Relaxed structures: I41/amd Sn(110) on P4/nmm ZrSiSe(001)

10 cells of Sn(110) on 10 of ZrSiSe(001), with [1-10] along [120]; the film is strained by +1.4% and −2.2% in the plane and +0.6% along its normal. The learned potential PET-MAD placed the film on the substrate, for up to three pairs of terminations. DFT then relaxed up to 6 Å on each side of the interface, with the rest of the substrate held and the rest of the film rigid, and the same atoms of each slab alone.

The interface (Se40Si40Sn60Zr40), relaxed in r2SCAN+rVV10:
180
Lattice="3.6095 7.2191 0 -14.4381 7.2191 0 0 0 43.2" pbc="T T F"
Se -5.417 3.612 7.533
Se -1.807 3.612 7.533
Se 1.802 3.612 7.533
Se -12.636 7.221 7.533
Se -9.026 7.221 7.533
Se -5.417 7.221 7.533
Se -1.807 7.221 7.533
Se 1.802 7.221 7.533
Se -9.026 10.831 7.533
Se -5.417 10.831 7.533
Zr -3.612 1.806 8.663
Zr -0.002 1.806 8.663
Zr -10.831 5.416 8.663
Zr -7.221 5.416 8.663
Zr -3.612 5.416 8.663
Zr -0.002 5.416 8.663
Zr -10.831 9.025 8.663
Zr -7.221 9.025 8.663
Zr -3.612 9.025 8.663
Zr -10.831 12.635 8.663
Si -0.002 0.001 10.807
Si -1.808 1.804 10.807
Si -7.222 3.61 10.807
Si -3.612 3.61 10.807
Si -0.003 3.61 10.807
Si -9.028 5.413 10.807
Si -5.418 5.413 10.807
Si -1.809 5.413 10.807
Si 1.801 5.413 10.807
Si -10.831 7.22 10.807
Si -7.221 7.22 10.807
Si -3.612 7.22 10.807
Si -0.003 7.22 10.807
Si -12.637 9.023 10.807
Si -9.028 9.023 10.807
Si -5.418 9.023 10.807
Si -1.809 9.023 10.807
Si -10.831 10.829 10.807
Si -7.221 10.83 10.807
Si -9.028 12.632 10.807
Zr -5.414 3.61 12.959
Zr -1.805 3.61 12.959
Zr 1.805 3.61 12.959
Zr -12.633 7.219 12.959
Zr -9.024 7.219 12.959
Zr -5.414 7.219 12.959
Zr -1.805 7.219 12.959
Zr 1.805 7.219 12.959
Zr -9.024 10.829 12.959
Zr -5.414 10.829 12.959
Se -3.61 1.805 13.993
Se 0 1.805 13.993
Se -10.829 5.414 13.993
Se -7.219 5.414 13.993
Se -3.61 5.414 13.993
Se 0 5.414 13.993
Se -10.829 9.024 13.993
Se -7.219 9.024 13.993
Se -3.61 9.024 13.993
Se -10.829 12.633 13.993
Se -5.414 3.61 16.157
Se -1.805 3.61 16.157
Se 1.805 3.61 16.157
Se -12.633 7.219 16.157
Se -9.024 7.219 16.157
Se -5.414 7.219 16.157
Se -1.805 7.219 16.157
Se 1.805 7.219 16.157
Se -9.024 10.829 16.157
Se -5.414 10.829 16.157
Zr -3.61 1.805 17.191
Zr 0 1.805 17.191
Zr -10.829 5.414 17.191
Zr -7.219 5.414 17.191
Zr -3.61 5.414 17.191
Zr 0 5.414 17.191
Zr -10.829 9.024 17.191
Zr -7.219 9.024 17.191
Zr -3.61 9.024 17.191
Zr -10.829 12.633 17.191
Si -1.806 1.805 19.343
Si -7.215 3.611 19.34
Si -3.612 3.611 19.336
Si 0.002 3.609 19.343
Si -9.023 5.414 19.347
Si -5.414 5.415 19.348
Si -1.805 5.416 19.339
Si -10.835 7.221 19.35
Si -7.213 7.219 19.346
Si -3.609 7.221 19.337
Si 0 7.22 19.341
Si 3.606 7.218 19.345
Si -9.025 9.024 19.349
Si -5.412 9.024 19.349
Si -1.806 9.025 19.343
Si -10.836 10.83 19.349
Si 1.803 5.415 19.354
Si -12.637 9.026 19.357
Si -7.218 10.829 19.352
Si -9.027 12.634 19.354
Zr -5.418 3.611 21.471
Zr -1.808 3.613 21.456
Zr 1.801 3.611 21.493
Zr -12.652 7.223 21.489
Zr -9.022 7.219 21.468
Zr -5.392 7.215 21.477
Zr -1.816 7.227 21.46
Zr 1.806 7.218 21.475
Zr -9.045 10.832 21.479
Zr -5.389 10.825 21.476
Se -0.016 1.829 22.601
Se -7.207 5.44 22.61
Se -3.609 5.39 22.578
Se -0.024 5.442 22.595
Se -10.831 8.998 22.619
Se -7.204 9.034 22.581
Se -3.601 9.019 22.62
Se -0.01 9.027 22.567
Se -10.837 12.634 22.635
Se -7.213 12.617 22.586
Sn 1.445 4.139 25.35
Sn -1.928 1.252 25.4
Sn -5.047 2.95 25.436
Sn -7.928 4.235 25.377
Sn -13.434 7.174 25.428
Sn -4.625 7.178 25.409
Sn -10.681 5.788 25.536
Sn -1.787 5.863 25.456
Sn -7.543 8.608 25.494
Sn -10.194 10.124 25.481
Sn -1.024 3.483 27.172
Sn -0.666 7.866 27.31
Sn -3.979 4.873 27.415
Sn -6.89 6.205 27.368
Sn 2.193 6.233 27.359
Sn -3.639 9.146 27.4
Sn -12.618 9.188 27.441
Sn -9.802 7.835 27.533
Sn -6.523 10.617 27.453
Sn -9.403 12.149 27.492
Sn -0.252 0.921 29.503
Sn -3.068 2.37 29.473
Sn -6.03 3.783 29.528
Sn 0.107 5.246 29.482
Sn -2.728 6.687 29.484
Sn -5.68 8.109 29.543
Sn -11.458 11.015 29.539
Sn -8.888 5.232 29.55
Sn -11.8 6.672 29.565
Sn -8.513 9.567 29.57
Sn 0.398 3.017 31.564
Sn -2.49 4.461 31.564
Sn -5.378 5.905 31.564
Sn -8.265 7.348 31.564
Sn 0.758 7.348 31.564
Sn -11.153 8.792 31.564
Sn -2.129 8.792 31.564
Sn -5.017 10.236 31.564
Sn -7.904 11.68 31.564
Sn -10.792 13.124 31.564
Sn -1.226 1.574 33.696
Sn -4.113 3.018 33.696
Sn -7.001 4.462 33.696
Sn 2.023 4.462 33.696
Sn -9.889 5.905 33.696
Sn -0.865 5.905 33.696
Sn -12.776 7.349 33.696
Sn -3.752 7.349 33.696
Sn -6.64 8.793 33.696
Sn -9.527 10.237 33.696
Sn -1.048 3.739 35.711
Sn -3.935 5.183 35.711
Sn -6.823 6.627 35.711
Sn 2.201 6.627 35.711
Sn -9.71 8.07 35.711
Sn -0.687 8.07 35.711
Sn -12.598 9.514 35.711
Sn -3.574 9.514 35.711
Sn -6.462 10.958 35.711
Sn -9.35 12.402 35.711

The strained slab of I41/amd Sn(110) alone (Sn60), relaxed in r2SCAN+rVV10:
60
Lattice="3.6095 7.2191 0 -14.4381 7.2191 0 0 0 24" pbc="T T F"
Sn -0.408 1.615 6.832
Sn -3.295 3.059 6.832
Sn -6.184 4.503 6.831
Sn -9.071 5.946 6.832
Sn -0.046 5.947 6.831
Sn -11.959 7.391 6.831
Sn -2.935 7.39 6.832
Sn -5.822 8.834 6.832
Sn -8.709 10.279 6.832
Sn -11.597 11.722 6.832
Sn -0.993 3.917 8.769
Sn -3.881 5.36 8.769
Sn -6.768 6.804 8.769
Sn 2.256 6.804 8.769
Sn -9.656 8.248 8.768
Sn -0.632 8.248 8.768
Sn -12.544 9.692 8.769
Sn -3.519 9.692 8.769
Sn -6.407 11.135 8.769
Sn -9.294 12.58 8.769
Sn -2.163 2.19 10.989
Sn -5.051 3.633 10.989
Sn -7.938 5.077 10.989
Sn 1.085 5.077 10.989
Sn -10.826 6.521 10.989
Sn -1.803 6.521 10.989
Sn -13.713 7.965 10.989
Sn -4.69 7.965 10.989
Sn -7.578 9.409 10.989
Sn -10.466 10.852 10.989
Sn 0.396 2.973 13.007
Sn -2.492 4.416 13.007
Sn -5.38 5.86 13.007
Sn -8.267 7.304 13.007
Sn 0.756 7.304 13.007
Sn -11.155 8.748 13.007
Sn -2.131 8.748 13.007
Sn -5.019 10.192 13.007
Sn -7.906 11.636 13.007
Sn -10.794 13.079 13.007
Sn -1.228 1.529 15.138
Sn -4.115 2.973 15.138
Sn -7.003 4.417 15.138
Sn 2.021 4.417 15.138
Sn -9.89 5.861 15.138
Sn -0.867 5.861 15.138
Sn -12.778 7.305 15.138
Sn -3.754 7.305 15.138
Sn -6.642 8.748 15.138
Sn -9.529 10.192 15.138
Sn -1.05 3.695 17.154
Sn -3.937 5.138 17.154
Sn -6.825 6.582 17.154
Sn 2.199 6.582 17.154
Sn -9.713 8.026 17.154
Sn -0.689 8.026 17.154
Sn -12.6 9.47 17.154
Sn -3.576 9.47 17.154
Sn -6.464 10.914 17.154
Sn -9.351 12.358 17.154
